Relaxed structures: Pnma Ni3B(011) on Fd-3m HfMo2(100)

2 cells of Ni3B(011) on 3 of HfMo2(100), with [100] along [011]; the film is strained by +3.7% and +1.9% in the plane and −2.6% along its normal. The learned potential PET-MAD placed the film on the substrate, for up to three pairs of terminations. DFT then relaxed up to 6 Å on each side of the interface, with the rest of the substrate held and the rest of the film rigid, and the same atoms of each slab alone.

The interface (32 B, 21 Hf, 42 Mo and 96 Ni atoms), relaxed in r2SCAN+rVV10:
191
Lattice="5.3282 0 0 0 15.9847 0 0 0 40.32" pbc="T T F"
Hf 0.024 2.668 7.024
Hf 0.024 7.996 7.024
Hf 0.024 13.325 7.024
Mo 2.662 1.257 7.767
Mo 2.671 4.07 7.769
Mo 2.662 6.585 7.767
Mo 2.671 9.398 7.769
Mo 2.662 11.913 7.767
Mo 2.671 14.727 7.769
Hf 0.009 0.003 8.692
Hf 0.009 5.331 8.692
Hf 0.009 10.659 8.692
Mo 1.336 2.664 9.612
Mo 4.005 2.664 9.606
Mo 1.336 7.993 9.612
Mo 4.005 7.992 9.606
Mo 1.336 13.321 9.612
Mo 4.005 13.32 9.606
Hf 2.667 0.001 10.528
Hf 2.667 5.329 10.528
Hf 2.667 10.658 10.528
Mo 0.001 1.327 11.467
Mo 0.001 3.995 11.466
Mo 0.001 6.656 11.467
Mo 0.001 9.323 11.466
Mo 0.001 11.984 11.467
Mo 0.001 14.652 11.466
Hf 2.664 2.664 12.401
Hf 2.664 7.992 12.401
Hf 2.664 13.321 12.401
Mo 1.332 0 13.343
Mo 3.996 0 13.343
Mo 1.332 5.328 13.343
Mo 3.996 5.328 13.343
Mo 1.332 10.656 13.343
Mo 3.996 10.656 13.343
Hf 0.006 2.642 14.254
Hf 0.01 8.014 14.28
Hf 0.016 13.311 14.292
Mo 2.642 1.288 15.228
Mo 2.676 3.979 15.165
Mo 2.668 6.681 15.167
Mo 2.656 14.65 15.239
Mo 2.665 9.346 15.267
Mo 2.689 11.987 15.26
Hf 0.022 5.305 16.101
Hf 5.299 0.002 16.182
Hf 0.028 10.659 16.237
Mo 4.08 2.637 16.948
Mo 1.324 2.627 17.062
Mo 1.324 8.011 17.099
Mo 4.012 8.009 17.075
Mo 4.059 13.293 17.062
Mo 1.381 13.311 17.17
Hf 2.626 5.319 17.864
Hf 2.706 10.695 18.107
Hf 2.546 0.015 18.288
Mo 5.284 6.614 18.751
Mo 5.238 14.721 18.804
Ni 2.919 2.907 18.99
Mo 0.155 3.902 19.108
Mo 4.986 1.312 19.207
Mo 0.141 11.847 19.152
Mo 4.87 9.351 19.299
Ni 2.778 7.641 19.426
Ni 3.241 13.301 19.498
Ni 3.678 5.368 20.139
B 2.187 4.077 20.319
B 0.968 8.01 20.281
B 2.109 11.891 20.265
Ni 1.924 9.826 20.443
B 0.87 15.933 20.456
Ni 1.872 1.708 20.564
Ni 1.203 13.858 20.645
Ni 1.268 5.811 20.656
Ni 3.817 11.197 20.997
Ni 4.389 15.161 21.075
Ni 3.864 3.126 21.162
Ni 4.634 7.273 21.181
B 3.547 9.004 21.345
B 4.798 12.999 21.262
B 3.546 1.007 21.394
B 4.932 4.879 21.609
Ni 0.995 11.705 21.825
Ni 1.101 3.609 21.853
Ni 2.051 7.724 21.879
Ni 2.086 15.662 21.907
Ni 0.052 1.287 22.086
Ni 0.058 9.425 22.091
Ni 3.03 13.335 22.138
Ni 3.035 5.388 22.343
Ni 2.744 1.942 23.032
Ni 2.708 9.985 22.972
Ni 0.327 13.945 22.979
Ni 0.384 6.006 23.056
Ni 4.496 11.695 23.319
Ni 4.59 3.708 23.37
Ni 3.888 7.755 23.365
Ni 3.889 15.698 23.37
B 0.845 2.413 23.65
B 0.823 10.486 23.665
B 2.24 14.442 23.681
B 2.269 6.577 23.755
Ni 1.135 0.151 24.049
Ni 1.119 8.198 24.04
Ni 1.92 12.154 24.035
Ni 1.911 4.126 24.076
Ni 4.611 1.615 24.646
Ni 4.597 9.633 24.641
Ni 3.8 13.593 24.639
Ni 3.793 5.614 24.674
B 3.496 3.308 25.006
B 4.9 7.303 25.006
B 3.496 11.3 25.006
B 4.9 15.295 25.006
Ni 1.912 2.061 25.36
Ni 1.157 6.058 25.361
Ni 1.912 10.053 25.36
Ni 1.157 14.05 25.361
Ni 0.05 3.802 25.672
Ni 3.018 7.798 25.673
Ni 0.05 11.794 25.672
Ni 3.018 15.791 25.673
Ni 0.355 0.388 26.535
Ni 2.711 4.384 26.533
Ni 0.355 8.38 26.535
Ni 2.711 12.377 26.533
Ni 3.823 2.128 26.848
Ni 4.572 6.124 26.847
Ni 3.823 10.121 26.848
Ni 4.572 14.116 26.847
B 2.236 0.884 27.202
B 0.83 4.879 27.202
B 2.236 8.877 27.202
B 0.83 12.871 27.202
Ni 1.141 2.591 27.563
Ni 1.925 6.587 27.563
Ni 1.141 10.584 27.563
Ni 1.925 14.579 27.563
Ni 3.806 0.037 28.157
Ni 4.588 4.035 28.158
Ni 3.806 8.03 28.157
Ni 4.588 12.027 28.158
B 4.904 1.722 28.509
B 3.491 5.72 28.51
B 4.904 9.715 28.509
B 3.491 13.712 28.51
Ni 1.174 0.5 28.882
Ni 1.894 4.496 28.882
Ni 1.174 8.492 28.882
Ni 1.894 12.488 28.882
Ni 3.043 2.273 29.194
Ni 0.024 6.27 29.192
Ni 3.043 10.266 29.194
Ni 0.024 14.262 29.192
Ni 0.385 2.782 30.013
Ni 2.681 6.778 30.013
Ni 0.385 10.775 30.013
Ni 2.681 14.771 30.013
Ni 4.535 0.534 30.329
Ni 3.859 4.531 30.328
Ni 4.535 8.526 30.329
Ni 3.859 12.524 30.328
B 2.26 3.315 30.792
B 0.804 7.31 30.793
B 2.26 11.308 30.792
B 0.804 15.302 30.793
Ni 2.005 1.051 31.017
Ni 1.06 5.048 31.017
Ni 2.005 9.044 31.017
Ni 1.06 13.041 31.017
Ni 3.905 2.447 31.778
Ni 4.487 6.444 31.783
Ni 3.905 10.44 31.778
Ni 4.487 14.436 31.783
B 3.572 0.249 32.081
B 4.82 4.245 32.082
B 3.572 8.242 32.081
B 4.82 12.238 32.082
Ni 1.05 2.934 32.36
Ni 2.014 6.93 32.361
Ni 1.05 10.926 32.36
Ni 2.014 14.922 32.361
Ni 0.181 0.59 32.502
Ni 2.884 4.584 32.502
Ni 0.181 8.583 32.502
Ni 2.884 12.577 32.502
Ni 2.443 1.183 33.325
Ni 0.624 5.177 33.327
Ni 2.443 9.175 33.325
Ni 0.624 13.169 33.327

The strained slab of Pnma Ni3B(011) alone (32 B and 96 Ni atoms), relaxed in r2SCAN+rVV10:
128
Lattice="5.3282 0 0 0 15.9847 0 0 0 26.88" pbc="T T F"
Ni 4.598 1.293 6.73
Ni 3.77 5.292 6.729
Ni 4.605 9.285 6.729
Ni 3.769 13.282 6.73
B 0.71 0.145 7.264
B 2.337 4.135 7.264
B 0.712 8.132 7.264
B 2.337 12.123 7.264
Ni 1.914 1.738 7.361
Ni 1.135 5.733 7.36
Ni 1.914 9.73 7.36
Ni 1.135 13.721 7.359
Ni 3.833 3.151 7.976
Ni 4.545 7.146 7.976
Ni 3.834 11.142 7.975
Ni 4.548 15.137 7.977
B 3.498 0.951 8.317
B 4.877 4.951 8.314
B 3.5 8.946 8.315
B 4.877 12.942 8.314
Ni 1.041 3.612 8.571
Ni 2.007 7.607 8.57
Ni 1.041 11.602 8.571
Ni 2.005 15.597 8.568
Ni 0.07 1.365 8.996
Ni 2.978 5.361 8.997
Ni 0.071 9.357 8.997
Ni 2.978 13.353 8.997
Ni 2.708 1.989 9.853
Ni 0.341 5.984 9.853
Ni 2.708 9.981 9.853
Ni 0.34 13.976 9.853
Ni 4.574 3.73 10.165
Ni 3.803 7.727 10.165
Ni 4.573 11.722 10.165
Ni 3.801 15.719 10.165
B 0.822 2.476 10.508
B 2.226 6.473 10.508
B 0.822 10.469 10.508
B 2.225 14.465 10.507
Ni 1.142 0.162 10.845
Ni 1.905 4.158 10.846
Ni 1.142 8.154 10.846
Ni 1.905 12.15 10.846
Ni 4.591 1.62 11.458
Ni 3.784 5.616 11.457
Ni 4.591 9.612 11.458
Ni 3.784 13.609 11.457
B 3.486 3.316 11.815
B 4.89 7.311 11.816
B 3.486 11.309 11.815
B 4.89 15.304 11.816
Ni 1.902 2.069 12.17
Ni 1.147 6.067 12.171
Ni 1.902 10.062 12.17
Ni 1.147 14.059 12.171
Ni 0.04 3.811 12.481
Ni 3.008 7.807 12.482
Ni 0.04 11.803 12.481
Ni 3.008 15.799 12.482
Ni 0.345 0.396 13.344
Ni 2.701 4.393 13.342
Ni 0.345 8.389 13.344
Ni 2.701 12.385 13.342
Ni 3.812 2.137 13.658
Ni 4.562 6.132 13.657
Ni 3.812 10.129 13.658
Ni 4.562 14.125 13.657
B 2.226 0.893 14.012
B 0.82 4.887 14.012
B 2.226 8.885 14.012
B 0.82 12.879 14.012
Ni 1.131 2.6 14.372
Ni 1.915 6.595 14.373
Ni 1.131 10.592 14.372
Ni 1.915 14.587 14.373
Ni 3.796 0.046 14.967
Ni 4.578 4.043 14.968
Ni 3.796 8.038 14.967
Ni 4.578 12.035 14.968
B 4.894 1.731 15.319
B 3.481 5.728 15.319
B 4.894 9.723 15.319
B 3.481 13.72 15.319
Ni 1.164 0.508 15.692
Ni 1.884 4.504 15.692
Ni 1.164 8.501 15.692
Ni 1.884 12.496 15.692
Ni 3.033 2.282 16.003
Ni 0.014 6.278 16.002
Ni 3.033 10.274 16.003
Ni 0.014 14.271 16.002
Ni 0.375 2.791 16.823
Ni 2.671 6.787 16.823
Ni 0.375 10.783 16.823
Ni 2.671 14.779 16.823
Ni 4.525 0.542 17.138
Ni 3.849 4.54 17.138
Ni 4.525 8.535 17.138
Ni 3.849 12.532 17.138
B 2.25 3.324 17.602
B 0.794 7.318 17.603
B 2.25 11.316 17.602
B 0.794 15.311 17.603
Ni 1.995 1.06 17.826
Ni 1.05 5.057 17.827
Ni 1.995 9.052 17.826
Ni 1.05 13.049 17.827
Ni 3.895 2.456 18.588
Ni 4.477 6.452 18.593
Ni 3.895 10.448 18.588
Ni 4.477 14.445 18.593
B 3.562 0.258 18.89
B 4.81 4.254 18.891
B 3.562 8.25 18.89
B 4.81 12.246 18.891
Ni 1.04 2.942 19.169
Ni 2.004 6.939 19.171
Ni 1.04 10.935 19.169
Ni 2.004 14.931 19.171
Ni 0.171 0.599 19.311
Ni 2.874 4.593 19.311
Ni 0.171 8.591 19.311
Ni 2.874 12.585 19.311
Ni 2.433 1.191 20.135
Ni 0.614 5.185 20.137
Ni 2.433 9.184 20.135
Ni 0.614 13.177 20.137

The interface (32 B, 21 Hf, 42 Mo and 96 Ni atoms), relaxed in r2SCAN+rVV10:
191
Lattice="5.3282 0 0 0 15.9847 0 0 0 40.32" pbc="T T F"
Mo 2.672 4.164 7.048
Mo 2.672 9.493 7.048
Mo 2.672 14.821 7.048
Mo 2.673 1.129 7.068
Mo 2.673 6.458 7.068
Mo 2.673 11.786 7.068
Hf 0.011 0.002 7.922
Hf 0.011 5.33 7.922
Hf 0.011 10.658 7.922
Mo 1.333 2.67 8.778
Mo 4.009 2.666 8.781
Mo 1.333 7.999 8.778
Mo 4.009 7.994 8.781
Mo 1.333 13.327 8.778
Mo 4.009 13.322 8.781
Hf 2.67 -0.001 9.765
Hf 2.67 5.327 9.765
Hf 2.67 10.655 9.765
Mo 0.003 1.328 10.656
Mo 0.003 3.996 10.662
Mo 0.003 6.657 10.656
Mo 0.003 9.324 10.662
Mo 0.003 11.985 10.656
Mo 0.003 14.652 10.662
Hf 2.665 2.665 11.606
Hf 2.665 7.994 11.606
Hf 2.665 13.322 11.606
Mo 1.332 0 12.542
Mo 3.996 0 12.542
Mo 1.332 5.328 12.542
Mo 3.996 5.328 12.542
Mo 1.332 10.656 12.542
Mo 3.996 10.656 12.542
Hf 0 2.664 13.483
Hf 0 7.992 13.483
Hf 0 13.321 13.483
Mo 2.627 1.349 14.417
Mo 2.691 6.632 14.443
Mo 2.677 9.289 14.424
Mo 2.665 11.961 14.384
Mo 2.653 14.648 14.378
Mo 2.668 4.008 14.466
Hf 5.273 15.969 15.345
Hf 0.022 5.323 15.382
Hf 0.007 10.636 15.356
Mo 4.038 13.289 16.212
Mo 1.244 2.638 16.309
Mo 1.397 8.015 16.321
Mo 4.04 8.012 16.348
Mo 1.322 13.292 16.252
Mo 3.915 2.626 16.354
Hf 2.674 10.623 17.125
Hf 2.559 15.884 17.081
Hf 2.699 5.289 17.477
Mo 0.2 6.742 18.043
Mo 4.94 1.156 18.213
Mo 5.294 3.976 18.165
Mo 0.049 11.914 18.237
Mo 0.011 9.47 18.358
Mo 0.129 14.607 18.376
Hf 2.825 13.28 18.747
Hf 2.109 2.162 19.119
Hf 2.778 8.048 19.305
Ni 3.114 10.933 19.658
Ni 3.022 15.682 19.739
Ni 4.45 5.906 19.878
Ni 3.638 3.811 20.007
B 1.207 6.131 19.96
B 5.209 2.492 20.114
B 5.054 10.835 20.289
Ni 0.287 7.957 20.392
B 1.453 14.527 20.376
Ni 0.304 0.189 20.456
Ni 1 4.166 20.523
Ni 1.094 12.346 20.508
Ni 3.763 1.607 21.128
Ni 2.647 5.705 21.208
Ni 3.92 9.444 21.241
Ni 3.036 13.616 21.227
Ni 1.172 10.019 21.397
B 3.99 7.276 21.515
B 4.02 15.427 21.508
B 2.569 3.258 21.591
B 2.621 11.367 21.573
Ni 0.991 2.077 21.806
Ni 0.175 14.109 21.804
Ni 0.3 6.069 21.934
Ni 4.502 11.781 22.042
Ni 2.15 7.869 22.149
Ni 2.127 15.793 22.108
Ni 4.474 3.829 22.237
Ni 4.808 0.411 23.041
Ni 4.909 8.325 23.022
Ni 1.841 12.441 23.027
Ni 1.817 4.382 23.055
Ni 2.922 2.12 23.322
Ni 3.669 6.13 23.317
Ni 2.883 10.152 23.286
Ni 3.725 14.168 23.387
B 5.281 12.877 23.649
B 1.355 0.881 23.66
B 5.271 4.943 23.72
B 1.397 8.887 23.713
Ni 0.279 10.562 23.919
Ni 1.05 14.58 24.025
Ni 0.269 2.582 24.052
Ni 1.11 6.601 24.071
Ni 2.91 0.052 24.643
Ni 3.72 4.033 24.648
Ni 2.988 8.055 24.619
Ni 3.746 12.015 24.62
B 4.033 1.739 24.992
B 2.63 5.737 24.992
B 4.033 9.731 24.992
B 2.63 13.729 24.992
Ni 0.29 0.494 25.347
Ni 1.045 4.49 25.346
Ni 0.29 8.487 25.347
Ni 1.045 12.482 25.346
Ni 2.151 2.235 25.659
Ni 4.512 6.231 25.658
Ni 2.151 10.227 25.659
Ni 4.512 14.223 25.658
Ni 4.817 2.816 26.52
Ni 1.845 6.813 26.519
Ni 4.817 10.809 26.52
Ni 1.845 14.805 26.519
Ni 3.706 0.56 26.833
Ni 2.956 4.557 26.834
Ni 3.706 8.553 26.833
Ni 2.956 12.549 26.834
B 1.369 3.313 27.188
B 5.292 7.307 27.188
B 1.369 11.305 27.188
B 5.292 15.3 27.188
Ni 1.059 1.023 27.549
Ni 0.275 5.02 27.549
Ni 1.059 9.015 27.549
Ni 0.275 13.012 27.549
Ni 2.94 2.466 28.143
Ni 3.722 6.463 28.144
Ni 2.94 10.458 28.143
Ni 3.722 14.456 28.144
B 2.625 0.156 28.496
B 4.038 4.151 28.495
B 2.625 8.148 28.496
B 4.038 12.143 28.495
Ni 0.307 2.929 28.868
Ni 1.027 6.924 28.868
Ni 0.307 10.921 28.868
Ni 1.027 14.916 28.868
Ni 4.486 0.706 29.178
Ni 2.177 4.702 29.18
Ni 4.486 8.699 29.178
Ni 2.177 12.694 29.18
Ni 1.814 1.214 29.999
Ni 4.846 5.211 29.999
Ni 1.814 9.207 29.999
Ni 4.846 13.203 29.999
Ni 3.668 2.962 30.314
Ni 2.993 6.96 30.314
Ni 3.668 10.955 30.314
Ni 2.993 14.952 30.314
B 5.266 1.746 30.779
B 1.393 5.744 30.778
B 5.266 9.739 30.779
B 1.393 13.736 30.778
Ni 1.139 3.48 31.002
Ni 0.193 7.477 31.003
Ni 1.139 11.472 31.002
Ni 0.193 15.469 31.003
Ni 3.621 0.88 31.769
Ni 3.039 4.876 31.764
Ni 3.621 8.872 31.769
Ni 3.039 12.868 31.764
B 2.706 2.678 32.066
B 3.954 6.674 32.068
B 2.706 10.67 32.066
B 3.954 14.666 32.068
Ni 1.148 1.366 32.347
Ni 0.183 5.362 32.346
Ni 1.148 9.359 32.347
Ni 0.183 13.355 32.346
Ni 4.643 3.019 32.487
Ni 2.017 7.013 32.487
Ni 4.643 11.011 32.487
Ni 2.017 15.005 32.487
Ni 1.576 3.612 33.311
Ni 5.086 7.605 33.313
Ni 1.576 11.604 33.311
Ni 5.086 15.598 33.313

The interface (32 B, 21 Hf, 42 Mo and 96 Ni atoms), relaxed in r2SCAN+rVV10:
191
Lattice="5.3282 0 0 0 15.9847 0 0 0 40.32" pbc="T T F"
Mo 2.673 1.129 7.289
Mo 2.672 4.164 7.268
Mo 2.673 6.458 7.289
Mo 2.672 9.493 7.268
Mo 2.673 11.786 7.289
Mo 2.672 14.821 7.268
Hf 0.011 0.002 8.143
Hf 0.011 5.33 8.143
Hf 0.011 10.658 8.143
Mo 1.333 2.67 8.999
Mo 4.009 2.666 9.001
Mo 1.333 7.999 8.999
Mo 4.009 7.994 9.001
Mo 1.333 13.327 8.999
Mo 4.009 13.322 9.001
Hf 2.67 -0.001 9.985
Hf 2.67 5.327 9.985
Hf 2.67 10.655 9.985
Mo 0.003 1.328 10.877
Mo 0.003 3.996 10.883
Mo 0.003 6.657 10.877
Mo 0.003 9.324 10.883
Mo 0.003 11.985 10.877
Mo 0.003 14.652 10.883
Hf 2.665 2.665 11.826
Hf 2.665 7.994 11.826
Hf 2.665 13.322 11.826
Mo 1.332 0 12.762
Mo 3.996 0 12.762
Mo 1.332 5.328 12.762
Mo 3.996 5.328 12.762
Mo 1.332 10.656 12.762
Mo 3.996 10.656 12.762
Hf 0 2.664 13.704
Hf 0 7.992 13.704
Hf 0 13.321 13.704
Mo 2.691 1.349 14.594
Mo 2.671 14.646 14.602
Mo 2.681 3.998 14.65
Mo 2.672 6.656 14.653
Mo 2.641 9.329 14.665
Mo 2.645 11.967 14.672
Hf 0.038 0.007 15.531
Hf 0.028 5.311 15.598
Hf 5.281 10.658 15.648
Mo 1.389 2.675 16.51
Mo 4.046 2.675 16.516
Mo 1.31 7.976 16.532
Mo 3.986 7.989 16.532
Mo 1.275 13.318 16.476
Mo 3.975 13.308 16.503
Hf 2.748 0.071 17.315
Hf 2.731 5.215 17.467
Hf 2.568 10.695 17.58
Mo 0.149 1.37 18.272
Mo 5.286 14.685 18.342
Mo 0.037 6.504 18.373
Mo 5.195 9.413 18.39
Mo 0.067 4 18.56
Mo 5.193 11.945 18.654
Hf 2.537 13.638 19.009
Hf 2.598 7.724 19.163
Hf 2.912 2.467 19.471
Ni 1.595 0.066 19.77
Ni 4.236 0.23 20.049
Ni 2.046 4.713 20.033
Ni 4.111 5.787 20.399
Ni 5.075 8.049 20.367
Ni 3.272 9.801 20.365
Ni 2.167 11.808 20.41
Ni 4.288 13.803 20.66
Ni 0.329 2.317 20.794
B 0.211 4.481 20.848
Ni 0.411 10.254 20.948
B 0.288 12.335 20.859
B 1.62 8.697 21.161
Ni 1.249 14.113 21.206
Ni 1.14 6.427 21.278
B 1.805 1.072 21.355
Ni 3.875 3.712 21.686
Ni 3.168 7.666 21.8
B 4.144 1.479 21.937
Ni 4.029 11.678 21.862
Ni 3.021 15.629 21.914
B 2.819 5.481 22.057
B 4.238 9.462 22.143
B 2.852 13.333 22.158
Ni 0.331 0.174 22.287
Ni 1.292 4.173 22.436
Ni 0.422 8.255 22.641
Ni 1.204 12.119 22.605
Ni 4.662 5.906 22.833
Ni 2.344 9.899 22.751
Ni 2.431 2.002 22.854
Ni 4.682 13.894 22.966
Ni 5.007 2.472 23.569
Ni 2.01 6.469 23.669
Ni 4.987 10.46 23.728
Ni 1.97 14.429 23.69
Ni 3.904 0.25 24.009
Ni 3.162 4.227 23.978
Ni 3.834 8.224 24.019
Ni 3.136 12.205 24.009
B 1.533 3.02 24.372
B 0.125 7.004 24.373
B 1.545 10.948 24.36
B 0.133 15.035 24.385
Ni 1.247 0.693 24.635
Ni 0.434 4.671 24.681
Ni 1.257 8.688 24.758
Ni 0.451 12.66 24.769
Ni 3.113 2.13 25.308
Ni 3.895 6.127 25.309
Ni 3.113 10.122 25.308
Ni 3.895 14.119 25.309
B 4.207 3.837 25.671
B 2.803 7.834 25.67
B 4.207 11.829 25.671
B 2.803 15.827 25.67
Ni 0.464 2.592 26.025
Ni 1.218 6.587 26.025
Ni 0.464 10.585 26.025
Ni 1.218 14.58 26.025
Ni 4.685 0.336 26.336
Ni 2.325 4.333 26.337
Ni 4.685 8.329 26.336
Ni 2.325 12.325 26.337
Ni 2.018 0.918 27.197
Ni 4.99 4.914 27.199
Ni 2.018 8.911 27.197
Ni 4.99 12.907 27.199
Ni 3.879 2.658 27.512
Ni 3.129 6.655 27.513
Ni 3.879 10.65 27.512
Ni 3.129 14.647 27.513
B 0.137 1.413 27.867
B 1.543 5.411 27.866
B 0.137 9.405 27.867
B 1.543 13.403 27.866
Ni 1.232 3.121 28.227
Ni 0.448 7.118 28.227
Ni 1.232 11.113 28.227
Ni 0.448 15.11 28.227
Ni 3.907 0.568 28.793
Ni 3.1 4.563 28.793
Ni 3.907 8.56 28.793
Ni 3.1 12.555 28.793
B 2.796 2.25 29.168
B 4.213 6.245 29.168
B 2.796 10.243 29.168
B 4.213 14.238 29.168
Ni 1.176 1.033 29.554
Ni 0.504 5.03 29.555
Ni 1.176 9.025 29.554
Ni 0.504 13.023 29.555
Ni 4.667 2.806 29.854
Ni 2.342 6.802 29.855
Ni 4.667 10.798 29.854
Ni 2.342 14.794 29.855
Ni 1.983 3.319 30.668
Ni 5.024 7.315 30.668
Ni 1.983 11.311 30.668
Ni 5.024 15.307 30.668
Ni 3.153 1.057 30.941
Ni 3.854 5.052 30.942
Ni 3.153 9.049 30.941
Ni 3.854 13.045 30.942
B 0.118 3.828 31.476
B 1.561 7.825 31.477
B 0.118 11.82 31.476
B 1.561 15.818 31.477
Ni 0.356 1.603 31.74
Ni 1.322 5.6 31.741
Ni 0.356 9.596 31.74
Ni 1.322 13.592 31.741
Ni 3.78 2.937 32.405
Ni 3.227 6.933 32.403
Ni 3.78 10.93 32.405
Ni 3.227 14.925 32.403
B 4.154 0.771 32.652
B 2.852 4.766 32.652
B 4.154 8.764 32.652
B 2.852 12.759 32.652
Ni 1.379 3.474 32.985
Ni 0.298 7.471 32.984
Ni 1.379 11.466 32.985
Ni 0.298 15.464 32.984
Ni 2.244 1.085 33.084
Ni 4.763 5.08 33.084
Ni 2.244 9.078 33.084
Ni 4.763 13.072 33.084

The strained slab of Pnma Ni3B(011) alone (32 B and 96 Ni atoms), relaxed in r2SCAN+rVV10:
128
Lattice="5.3282 0 0 0 15.9847 0 0 0 25.92" pbc="T T F"
Ni 4.915 0.184 6.639
Ni 2.112 4.18 6.639
Ni 4.914 8.176 6.64
Ni 2.112 12.172 6.639
Ni 2.969 1.822 6.738
Ni 4.058 5.818 6.738
Ni 2.968 9.814 6.739
Ni 4.058 13.81 6.737
B 1.502 0.517 7.069
B 0.197 4.513 7.069
B 1.501 8.509 7.068
B 0.197 12.506 7.07
Ni 0.572 2.345 7.327
Ni 1.126 6.341 7.326
Ni 0.571 10.337 7.327
Ni 1.127 14.333 7.326
Ni 4.004 3.679 7.989
Ni 3.022 7.675 7.989
Ni 4.003 11.671 7.989
Ni 3.023 15.667 7.989
B 4.232 1.443 8.232
B 2.795 5.439 8.231
B 4.232 9.435 8.232
B 2.796 13.432 8.23
Ni 0.497 0.22 8.784
Ni 1.202 4.217 8.785
Ni 0.498 8.213 8.784
Ni 1.204 12.21 8.784
Ni 2.357 1.948 9.059
Ni 4.669 5.945 9.059
Ni 2.358 9.941 9.06
Ni 4.67 13.937 9.059
Ni 5.015 2.455 9.867
Ni 2.013 6.451 9.867
Ni 5.015 10.447 9.867
Ni 2.014 14.443 9.867
Ni 3.854 0.23 10.177
Ni 3.174 4.227 10.178
Ni 3.854 8.223 10.176
Ni 3.175 12.219 10.178
B 1.56 3.018 10.57
B 0.14 7.013 10.57
B 1.56 11.011 10.57
B 0.14 15.005 10.569
Ni 1.262 0.694 10.934
Ni 0.438 4.691 10.934
Ni 1.262 8.686 10.934
Ni 0.438 12.683 10.934
Ni 3.123 2.138 11.501
Ni 3.905 6.135 11.502
Ni 3.123 10.13 11.501
Ni 3.905 14.127 11.502
B 4.217 3.845 11.864
B 2.813 7.842 11.863
B 4.217 11.837 11.864
B 2.813 15.835 11.863
Ni 0.474 2.6 12.218
Ni 1.228 6.595 12.217
Ni 0.474 10.593 12.218
Ni 1.228 14.588 12.217
Ni 4.695 0.344 12.529
Ni 2.335 4.341 12.53
Ni 4.695 8.336 12.529
Ni 2.335 12.333 12.53
Ni 2.028 0.927 13.39
Ni 5 4.922 13.392
Ni 2.028 8.919 13.39
Ni 5 12.915 13.392
Ni 3.889 2.666 13.705
Ni 3.139 6.663 13.705
Ni 3.889 10.658 13.705
Ni 3.139 14.655 13.705
B 0.147 1.421 14.06
B 1.553 5.419 14.059
B 0.147 9.413 14.06
B 1.553 13.411 14.059
Ni 1.242 3.129 14.42
Ni 0.458 7.126 14.42
Ni 1.242 11.121 14.42
Ni 0.458 15.118 14.42
Ni 3.917 0.576 14.986
Ni 3.11 4.571 14.986
Ni 3.917 8.568 14.986
Ni 3.11 12.563 14.986
B 2.805 2.258 15.361
B 4.223 6.253 15.361
B 2.805 10.251 15.361
B 4.223 14.246 15.361
Ni 1.186 1.041 15.746
Ni 0.514 5.038 15.747
Ni 1.186 9.033 15.746
Ni 0.514 13.03 15.747
Ni 4.677 2.814 16.047
Ni 2.352 6.81 16.048
Ni 4.677 10.806 16.047
Ni 2.352 14.802 16.048
Ni 1.993 3.327 16.861
Ni 5.035 7.323 16.861
Ni 1.993 11.319 16.861
Ni 5.035 15.315 16.861
Ni 3.163 1.065 17.134
Ni 3.865 5.06 17.135
Ni 3.163 9.057 17.134
Ni 3.865 13.053 17.135
B 0.128 3.836 17.669
B 1.571 7.833 17.67
B 0.128 11.828 17.669
B 1.571 15.826 17.67
Ni 0.366 1.611 17.933
Ni 1.332 5.608 17.934
Ni 0.366 9.604 17.933
Ni 1.332 13.6 17.934
Ni 3.79 2.945 18.598
Ni 3.237 6.941 18.596
Ni 3.79 10.938 18.598
Ni 3.237 14.933 18.596
B 4.164 0.779 18.845
B 2.862 4.774 18.845
B 4.164 8.772 18.845
B 2.862 12.767 18.845
Ni 1.389 3.482 19.178
Ni 0.308 7.479 19.177
Ni 1.389 11.475 19.178
Ni 0.308 15.472 19.177
Ni 2.254 1.093 19.276
Ni 4.773 5.088 19.277
Ni 2.254 9.086 19.276
Ni 4.773 13.08 19.277
